Relaxed crystal structures

La3InO (Pm-3m), relaxed in PBE:
{"group": "Pm-3m", "cell": {"a": 5.093}, "sites": [["La", "3c", 0, 0.5, 0.5], ["In", "1a", 0, 0, 0], ["O", "1b", 0.5, 0.5, 0.5]]}

La2InGe2 (P4/mbm), relaxed in PBE:
{"group": "P4/mbm", "cell": {"a": 7.752, "c": 4.443}, "sites": [["La", "4h", 0.1802, 0.6802, 0.5], ["In", "2a", 0, 0, 0], ["Ge", "4g", 0.3835, 0.8835, 0]]}

La5InN4 (Cmmm), relaxed in PBE:
{"group": "Cmmm", "cell": {"a": 5.267, "b": 15.915, "c": 5.187}, "sites": [["In", "2a", 0, 0, 0], ["La", "2c", 0.5, 0, 0.5], ["La", "4i", 0, 0.3327, 0], ["La", "4j", 0, 0.164, 0.5], ["N", "4i", 0, 0.1864, 0], ["N", "4j", 0, 0.3445, 0.5]]}

La8In2N5 (Cmmm), relaxed in PBE:
{"group": "Cmmm", "cell": {"a": 5.268, "b": 25.258, "c": 5.263}, "sites": [["N", "2c", 0.5, 0, 0.5], ["La", "2b", 0.5, 0, 0], ["La", "2d", 0, 0, 0.5], ["La", "4j", 0, 0.401, 0.5], ["In", "4i", 0, 0.0971, 0], ["La", "4i", 0, 0.3001, 0], ["La", "4j", 0, 0.1995, 0.5], ["N", "4i", 0, 0.2062, 0], ["N", "4j", 0, 0.3021, 0.5]]}

BaLa4InN4 (Cmmm), relaxed in PBE:
{"group": "Cmmm", "cell": {"a": 5.272, "b": 16.418, "c": 5.268}, "sites": [["In", "2a", 0, 0, 0], ["Ba", "2c", 0.5, 0, 0.5], ["La", "4i", 0, 0.328, 0], ["La", "4j", 0, 0.1725, 0.5], ["N", "4i", 0, 0.1882, 0], ["N", "4j", 0, 0.3206, 0.5]]}

La6InN3 (Amm2), relaxed in PBE:
{"group": "Amm2", "cell": {"a": 5.285, "b": 5.287, "c": 35.473}, "sites": [["N", "2b", 0.5, 0, 0.5], ["La", "2b", 0.5, 0, 0.0019], ["La", "2a", 0, 0, 0.5016], ["La", "2b", 0.5, 0, 0.5729], ["In", "2a", 0, 0, 0.0718], ["La", "2b", 0.5, 0, 0.1449], ["La", "2a", 0, 0, 0.6448], ["N", "2b", 0.5, 0, 0.6425], ["La", "2a", 0, 0, 0.2186], ["La", "2b", 0.5, 0, 0.716], ["N", "2b", 0.5, 0, 0.2151], ["N", "2a", 0, 0, 0.7161], ["La", "2b", 0.5, 0, 0.2881], ["La", "2a", 0, 0, 0.7873], ["N", "2a", 0, 0, 0.2888], ["N", "2b", 0.5, 0, 0.7921], ["La", "2a", 0, 0, 0.3584], ["La", "2b", 0.5, 0, 0.8586], ["In", "2a", 0, 0, 0.9318], ["La", "2b", 0.5, 0, 0.4324]]}

La9InN6 (Cmmm), relaxed in PBE:
{"group": "Cmmm", "cell": {"a": 5.301, "b": 25.744, "c": 5.286}, "sites": [["In", "2a", 0, 0, 0], ["La", "2c", 0.5, 0, 0.5], ["La", "4i", 0, 0.3993, 0], ["La", "4j", 0, 0.1006, 0.5], ["N", "4j", 0, 0.4034, 0.5], ["La", "4i", 0, 0.2028, 0], ["La", "4j", 0, 0.3007, 0.5], ["N", "4i", 0, 0.3014, 0], ["N", "4j", 0, 0.1949, 0.5]]}

Ba2La7In3N3 (Cmmm), relaxed in PBE:
{"group": "Cmmm", "cell": {"a": 7.435, "b": 22.706, "c": 5.126}, "sites": [["In", "2a", 0, 0, 0], ["La", "2b", 0.5, 0, 0], ["N", "2c", 0.5, 0, 0.5], ["La", "8q", 0.2507, 0.0808, 0.5], ["In", "4i", 0, 0.3423, 0], ["La", "4i", 0, 0.1585, 0], ["N", "4j", 0, 0.1515, 0.5], ["Ba", "4f", 0.25, 0.25, 0.5]]}

Ba2La7In3O3 (Cmmm), relaxed in PBE:
{"group": "Cmmm", "cell": {"a": 7.313, "b": 22.373, "c": 5.1}, "sites": [["In", "2a", 0, 0, 0], ["La", "2b", 0.5, 0, 0], ["O", "2c", 0.5, 0, 0.5], ["La", "8q", 0.2487, 0.0799, 0.5], ["In", "4i", 0, 0.3418, 0], ["La", "4i", 0, 0.1588, 0], ["O", "4j", 0, 0.158, 0.5], ["Ba", "4f", 0.25, 0.25, 0.5]]}

La7Ac2In3N3 (Cmmm), relaxed in PBE:
{"group": "Cmmm", "cell": {"a": 7.365, "b": 22.128, "c": 5.149}, "sites": [["In", "2a", 0, 0, 0], ["La", "2b", 0.5, 0, 0], ["N", "2c", 0.5, 0, 0.5], ["La", "8q", 0.25, 0.0819, 0.5], ["In", "4i", 0, 0.3359, 0], ["La", "4i", 0, 0.1625, 0], ["N", "4j", 0, 0.1618, 0.5], ["Ac", "4f", 0.25, 0.25, 0.5]]}

KLa5In2N2 (Pmma), relaxed in PBE:
{"group": "Pmma", "cell": {"a": 7.382, "b": 5.082, "c": 15.04}, "sites": [["K", "2b", 0, 0.5, 0], ["In", "2e", 0.25, 0, 0.1438], ["La", "2e", 0.25, 0, 0.8729], ["N", "2f", 0.25, 0.5, 0.8456], ["La", "4j", 0.0005, 0.5, 0.254], ["In", "2e", 0.25, 0, 0.6199], ["La", "2e", 0.25, 0, 0.3778], ["N", "2f", 0.25, 0.5, 0.3816], ["La", "2d", 0, 0.5, 0.5]]}

Ca2La7In3N3 (Cmmm), relaxed in PBE:
{"group": "Cmmm", "cell": {"a": 7.213, "b": 21.637, "c": 5.129}, "sites": [["In", "2a", 0, 0, 0], ["La", "2b", 0.5, 0, 0], ["N", "2c", 0.5, 0, 0.5], ["La", "8q", 0.2507, 0.0854, 0.5], ["In", "4i", 0, 0.3336, 0], ["La", "4i", 0, 0.1721, 0], ["N", "4j", 0, 0.1655, 0.5], ["Ca", "4f", 0.25, 0.25, 0.5]]}

Sr2La7In3N3 (Cmmm), relaxed in PBE:
{"group": "Cmmm", "cell": {"a": 7.349, "b": 22.076, "c": 5.13}, "sites": [["In", "2a", 0, 0, 0], ["La", "2b", 0.5, 0, 0], ["N", "2c", 0.5, 0, 0.5], ["La", "8q", 0.2507, 0.0831, 0.5], ["In", "4i", 0, 0.3365, 0], ["La", "4i", 0, 0.1659, 0], ["N", "4j", 0, 0.1588, 0.5], ["Sr", "4f", 0.25, 0.25, 0.5]]}

La2Ni2In (Cmmm), relaxed in PBE:
{"group": "Cmmm", "cell": {"a": 4.042, "b": 14.815, "c": 3.914}, "sites": [["In", "2a", 0, 0, 0], ["La", "4j", 0, 0.3618, 0.5], ["Ni", "4i", 0, 0.1988, 0]]}
